Relaxed surfaces of Ti4Sc7N12 (P-1)

Miller indices refer to the conventional cell with roughly a = 6.2 Å, b = 5.4 Å, c = 8.2 Å, alpha = 109.1°, beta = 100.9°, gamma = 90.0°. A slab's termination, or an adsorbate's site, needn't be the most stable one. Unless it was free, the lattice is the bulk crystal's, which may come from another functional.

A (2-12) slab (60 N, 35 Sc and 20 Ti atoms), relaxed in r2SCAN:
115
Lattice="11.1974 0 0 -4.3079 10.3517 0 0 0 24.0436" pbc="T T F"
N -1.748 8.657 7.469
N 4.337 0.912 7.638
Sc 6.57 1.355 7.618
Sc -0.419 2.213 7.633
N 3.439 5.131 7.646
Sc 5.759 5.6 7.607
Sc -1.254 6.448 7.633
Sc 2.217 0.451 7.651
N 8.756 1.441 7.654
N 1.788 2.695 7.679
N 5.828 3.425 7.67
N 7.773 6.342 7.664
N 0.935 6.876 7.662
Sc 3.084 7.341 7.671
N 5.234 7.82 7.714
Sc 0.418 9.065 7.715
N -4.288 10.31 7.667
Ti 3.944 3.051 7.781
N -0.557 4.351 7.795
Ti 1.398 4.719 7.845
Ti 7.523 8.233 7.829
N 2.685 9.494 7.753
Ti 4.865 9.918 7.823
N 3.891 3.037 9.679
Sc 0.142 0.02 9.844
N 2.193 0.677 9.805
N 6.566 1.291 9.798
Sc 8.709 1.781 9.789
N -0.321 2.226 9.82
Sc 6.126 3.473 9.821
Ti -0.836 4.337 9.759
N 1.375 4.723 9.796
N 5.679 5.661 9.782
Sc 7.883 6.054 9.796
N -1.166 6.273 9.799
Sc 0.896 6.96 9.843
N 3.127 7.406 9.841
Ti 5.263 7.751 9.813
N 7.263 8.195 9.784
Ti 2.641 9.494 9.816
N 4.81 9.886 9.777
Sc 4.364 0.868 9.858
Ti 1.808 2.586 9.901
Sc 3.55 5.184 9.886
N 0.688 9.104 9.869
N 8.345 3.904 10.016
N 5.202 7.788 11.837
N 1.65 2.594 11.934
N 0.096 0.042 12.015
Sc 2.29 0.455 11.991
N 4.464 0.668 12.019
Sc 6.552 1.332 12.015
N 8.751 1.81 12.045
Ti -0.338 2.216 12.029
Ti 8.314 3.878 12.014
N -0.776 4.284 11.999
Sc 1.424 4.761 12.028
N 3.512 5.426 12.024
N 7.88 6.051 12.029
Sc -1.18 6.52 11.994
Ti 3.165 7.371 12.026
Sc 7.433 8.223 12.022
Ti 0.503 9.074 12.017
N 2.682 9.471 11.977
Sc 4.848 9.925 12.049
N 6.326 3.5 12.11
Sc 5.686 5.638 12.053
N 0.986 6.975 12.066
N -1.534 8.657 12.207
N -0.369 2.189 14.028
Ti 6.168 3.507 14.143
Sc 0.092 0.039 14.248
Sc 4.426 0.909 14.157
N 6.601 1.37 14.248
Sc 1.85 2.62 14.223
N 8.297 3.867 14.224
N 1.41 4.802 14.245
Sc 3.611 5.225 14.186
N 5.783 5.416 14.239
Sc 7.834 6.074 14.2
Ti 1.027 6.951 14.228
N 2.98 7.341 14.175
Ti -1.595 8.694 14.23
N 0.541 9.039 14.203
Sc 2.771 9.485 14.2
N 4.834 10.172 14.244
N 2.297 0.433 14.262
Ti 8.812 1.757 14.284
Sc -0.733 4.312 14.255
N -1.142 6.559 14.267
N 7.602 8.25 14.259
N 4.085 3.056 14.365
Ti 6.578 1.374 16.198
N 8.532 1.742 16.249
Ti -1.197 6.527 16.221
Ti 7.342 8.212 16.215
Ti 4.032 3.043 16.263
N 0.983 6.951 16.29
Sc 3.25 7.38 16.328
N -1.566 8.625 16.33
Sc 2.217 0.494 16.437
N 4.537 0.962 16.398
N 2.148 2.668 16.374
N 6.188 3.398 16.365
Sc 8.395 3.88 16.41
N -0.78 4.653 16.389
Sc 1.405 4.739 16.426
N 3.639 5.181 16.406
Sc 5.759 5.642 16.393
N 7.956 6.135 16.377
Sc 0.584 9.104 16.373
N 2.733 9.569 16.382
Sc 4.922 9.997 16.411
N -4.105 10.103 16.379
N 5.416 7.788 16.575

A (21-3) slab (60 N, 35 Sc and 20 Ti atoms), relaxed in r2SCAN:
115
Lattice="9.3188 0 0 0.0257 12.4306 0 0 0 24.0554" pbc="T T F"
N 4.72 1.549 7.468
N 4.678 4.7 7.646
Sc 3.086 6.323 7.627
Sc 0.031 9.331 7.638
Sc 6.115 9.379 7.61
Sc 3.097 12.416 7.625
N 7.768 1.533 7.677
N 1.507 1.571 7.658
Sc 3.148 3.094 7.718
Sc 9.308 3.15 7.669
Sc 6.183 3.153 7.658
N 7.776 4.745 7.674
N 1.312 7.603 7.66
N 4.843 7.626 7.679
N 7.754 7.702 7.653
N 7.797 10.992 7.707
N 4.855 11.125 7.667
Ti 9.192 0.004 7.836
Ti 6.077 0.133 7.838
N 1.496 4.719 7.764
Ti 6.219 6.266 7.785
Ti 9.271 6.253 7.841
N 1.348 11.062 7.791
N 6.245 6.22 9.684
Ti 1.566 10.895 9.74
Sc 1.568 1.597 9.825
N 9.299 3.227 9.842
N 6.339 3.316 9.821
Ti 1.538 4.688 9.827
N 9.278 6.22 9.804
N 3.049 6.259 9.809
Sc 4.62 7.831 9.826
Sc 1.54 7.863 9.809
N 6.212 9.399 9.783
N 9.286 9.417 9.816
Ti 7.724 10.888 9.833
Sc 4.594 10.95 9.797
N 2.927 12.32 9.792
N 6.296 12.387 9.79
N 9.272 12.421 9.781
Sc 7.679 1.631 9.856
N 2.951 3.268 9.875
Sc 4.641 4.69 9.864
Ti 7.711 4.696 9.912
Sc 7.716 7.814 9.886
N 3.009 9.418 10.024
N 7.787 10.904 11.835
N 7.853 4.606 11.941
Sc 3.055 0.101 11.992
Sc 6.15 0.068 12.028
N 7.734 1.624 12.024
N 1.51 1.668 12.031
Ti 3.074 3.158 12
Sc 6.135 3.19 12.001
Ti 9.302 3.178 12.031
N 4.442 4.568 12.023
N 1.502 4.665 11.979
Sc 3.075 6.279 12.024
Sc 9.252 6.289 12.031
N 7.884 7.999 12.032
Ti 3.024 9.389 12.025
N 1.498 10.899 12.024
N 4.592 10.943 12.032
Sc 9.245 0.035 12.064
N 1.505 7.903 12.076
N 4.473 7.961 12.114
Sc 6.191 9.378 12.055
Ti 9.252 9.409 12.055
N 4.539 1.663 12.22
N 9.317 3.149 14.031
Ti 4.615 7.871 14.143
Ti 4.603 1.679 14.223
N 3.04 3.15 14.239
Sc 1.467 4.705 14.247
Sc 7.706 4.736 14.229
Sc 4.61 4.753 14.169
N 9.277 6.309 14.246
Ti 1.469 7.88 14.228
Sc 7.685 7.878 14.192
N 0.057 9.3 14.181
N 3.027 9.341 14.213
N 5.987 9.251 14.235
Sc 4.647 10.936 14.199
Sc 1.439 10.97 14.23
N 3.054 0.146 14.274
N 0.08 0.247 14.263
N 6.03 0.181 14.265
Sc 7.732 1.617 14.258
Ti 1.441 1.672 14.316
N 6.114 3.168 14.272
N 3.048 6.347 14.251
N 6.081 6.348 14.371
Ti 6.224 0.004 16.217
Ti 3.109 0.133 16.22
Ti 3.055 6.314 16.214
N 1.659 1.505 16.264
N 4.53 1.576 16.348
Ti 6.107 6.301 16.271
N 1.511 7.849 16.292
Sc 9.178 9.473 16.337
Sc 9.229 0.151 16.43
N 7.471 1.442 16.388
Sc 2.976 3.237 16.417
Sc 6.211 3.188 16.445
N 4.572 4.865 16.403
N 7.483 4.941 16.376
N 1.695 4.964 16.395
Sc 9.24 6.244 16.428
N 4.55 7.822 16.381
N 7.648 7.867 16.409
Sc 3.019 9.417 16.386
Sc 6.143 9.415 16.397
N 1.5 10.996 16.398
N 4.558 11.035 16.378
N 7.606 11.018 16.588

A (021) slab (60 N, 35 Sc and 20 Ti atoms), relaxed in r2SCAN:
115
Lattice="6.1767 0 0 3.0765 18.7261 0 0 0 24.1687" pbc="T T F"
N 9.247 18.714 7.381
Sc 1.504 1.505 7.728
Sc 4.668 1.509 7.727
Sc 1.547 4.722 7.734
Sc 4.633 4.725 7.71
N 3.098 6.282 7.692
N 6.183 6.271 7.691
N 2.976 9.131 7.711
N 6.285 9.133 7.71
Sc 7.716 10.88 7.666
N 3.005 12.757 7.748
N 6.242 12.754 7.742
Sc 4.579 17.168 7.71
Sc 7.741 17.186 7.706
N 6.163 18.716 7.748
N 3.088 3.147 7.772
N 6.178 3.129 7.813
Ti 4.608 7.891 7.789
N 3.07 15.577 7.79
N 6.143 15.555 7.792
Ti 1.527 7.813 7.86
Ti 4.655 13.967 7.866
Ti 7.733 14.051 7.892
N 4.623 7.825 9.654
Ti 3.093 3.112 9.83
Ti 6.172 3.054 9.848
N 7.717 10.932 9.815
N 4.641 14.062 9.818
N 1.598 1.731 9.864
N 4.574 1.733 9.867
N 1.54 4.64 9.908
N 4.631 4.645 9.885
Sc 3.119 6.25 9.933
Sc 6.139 6.24 9.933
N 1.536 7.792 9.873
Sc 3.122 9.395 9.908
Sc 6.131 9.392 9.903
Sc 6.16 12.444 9.888
Sc 3.103 12.451 9.877
N 7.717 14.092 9.853
Ti 6.157 15.637 9.865
Ti 3.066 15.718 9.888
N 4.683 16.99 9.856
N 7.646 16.994 9.858
Sc 6.161 18.721 9.881
N 4.628 10.928 10.135
N 3.08 15.6 11.854
Sc 1.517 1.547 12.045
Sc 4.655 1.549 12.04
N 6.175 3.148 12.01
N 3.085 3.167 12.022
Ti 1.54 4.664 12.001
N 3.09 0.011 12.109
Ti 4.619 4.693 12.074
N 3.004 6.056 12.069
N 6.257 6.051 12.066
Sc 1.539 7.801 12.084
N 6.251 9.547 12.1
N 2.998 9.552 12.103
Ti 4.636 10.909 12.094
N 6.171 12.435 12.146
Sc 4.6 14.053 12.128
Sc 7.738 14.055 12.124
N 6.165 15.591 12.06
Sc 4.582 17.163 12.084
Sc 7.75 17.166 12.085
Ti 7.715 10.938 12.168
N 3.08 12.454 12.158
N 6.175 0.002 12.314
N 4.628 4.675 14.034
Sc 3.117 9.362 14.236
Sc 6.136 9.353 14.236
N 1.538 1.51 14.316
Sc 3.096 3.158 14.281
Sc 6.152 3.151 14.292
Sc 3.125 6.21 14.266
Sc 6.134 6.207 14.26
N 1.543 7.81 14.296
N 4.624 10.957 14.284
N 7.716 10.962 14.261
Ti 3.084 12.548 14.321
Ti 6.163 12.491 14.339
N 4.681 13.869 14.301
N 7.658 13.871 14.305
Sc 6.17 15.607 14.288
N 4.686 17.334 14.311
N 7.649 17.338 14.313
Ti 3.089 18.611 14.281
Ti 6.174 18.692 14.304
N 4.615 1.54 14.35
N 1.538 4.67 14.354
N 4.632 7.778 14.515
Ti 1.522 1.551 16.277
Ti 4.6 1.635 16.303
Ti 1.551 7.789 16.309
N 0.008 0.025 16.379
N 3.113 0.047 16.376
N 3.013 2.848 16.426
N 6.25 2.845 16.421
Ti 4.648 7.712 16.38
Sc 7.708 10.88 16.434
N 3.078 12.474 16.355
N 6.168 12.455 16.397
Sc 4.587 14.094 16.442
Sc 7.752 14.097 16.441
N 6.169 15.612 16.421
Sc 1.539 4.722 16.503
N 2.97 6.469 16.459
N 6.279 6.471 16.458
N 3.072 9.331 16.478
N 6.158 9.32 16.477
Sc 4.623 10.877 16.459
Sc 4.59 17.142 16.463
Sc 7.753 17.16 16.458
N 3.085 15.615 16.788

A (011) slab (36 N, 21 Sc and 12 Ti atoms), relaxed in r2SCAN with the first 26 atoms held:
69
Lattice="6.1767 0 0 -1.5511 11.1442 0 0 0 25.6302" pbc="T T F"
N 0.073 5.504 10.786
N 3.007 5.508 10.789
Sc 1.539 7.214 11.145
N 0.071 8.919 11.502
N 3.006 8.924 11.505
Ti 4.626 10.221 11.741
Ti 1.541 10.264 11.789
N 1.543 0.6 12.115
N 4.627 0.618 12.103
Sc -0.027 2.194 12.405
Sc 3.11 2.198 12.399
N 4.628 3.764 12.454
N 1.541 3.706 12.67
Sc -0.042 5.247 12.996
Sc 3.123 5.25 12.991
N 1.539 6.791 13.316
N 4.63 6.733 13.533
Sc -0.029 8.299 13.588
Sc 3.107 8.303 13.581
N 1.538 9.897 13.871
N 4.631 9.879 13.883
Ti 1.54 0.233 14.197
Ti 4.631 0.276 14.246
N 0.075 1.573 14.481
N 3.009 1.578 14.485
Sc 1.541 3.283 14.841
Sc 3.087 0.512 7.389
N 1.627 1.8 7.797
N 4.541 1.808 7.795
Ti 0.007 3.022 8.238
Ti 3.085 3.182 8.325
N 1.532 4.517 8.432
N 4.634 4.525 8.452
Sc -0.028 6.093 8.727
Sc 3.119 6.139 8.74
N 4.628 7.678 8.681
N 1.542 7.599 9.048
N 1.538 10.709 9.296
Sc -0.059 9.058 9.351
Sc 3.137 9.072 9.351
N 4.627 10.609 9.774
Sc 1.515 1.022 9.882
Sc 4.662 1.034 9.871
N 0.006 2.645 10.148
N 3.081 2.687 10.193
Ti 1.534 4.161 10.578
Ti 4.63 4.244 10.586
N 0.064 4.963 15.18
N 3.018 4.965 15.181
Ti 4.625 6.228 15.443
Ti 1.541 6.289 15.508
N 0 7.814 15.799
N 3.077 7.811 15.797
Sc 1.528 9.466 16.208
Sc 4.636 9.463 16.198
N -0.007 10.976 16.22
N 3.08 11.01 16.167
Sc -0.034 1.388 16.64
Sc 3.119 1.389 16.638
N 1.542 2.844 16.9
N 4.631 2.768 17.266
Sc -0.043 4.344 17.26
Sc 3.125 4.344 17.261
N 1.541 5.868 17.456
N 4.63 5.858 17.459
Ti -0.009 7.455 17.759
Ti 3.085 7.457 17.754
N 1.539 8.521 18.071
N 4.628 8.525 18.058
